Relaxed structures from a DFT study of a free-standing 1.73 nm thick (100) film of Co (Fm-3m); 10 atomic layers

They can include metastable forms, forms that only their symmetry keeps from distorting, and reference structures, such as a clean host or a free molecule. Many lattices were held, and may come from another functional.

A film (10 Co atoms, net moment 16.5 μB), relaxed in PBEsol:
10
Lattice="2.4482 0 0 0 2.4482 0 0 0 30.6" pbc="T T F"
Co 1.224 1.224 7.549
Co 0 0 9.212
Co 1.224 1.224 10.971
Co 0 0 12.695
Co 1.224 1.224 14.435
Co 0 0 16.165
Co 1.224 1.224 17.905
Co 0 0 19.629
Co 1.224 1.224 21.388
Co 0 0 23.051
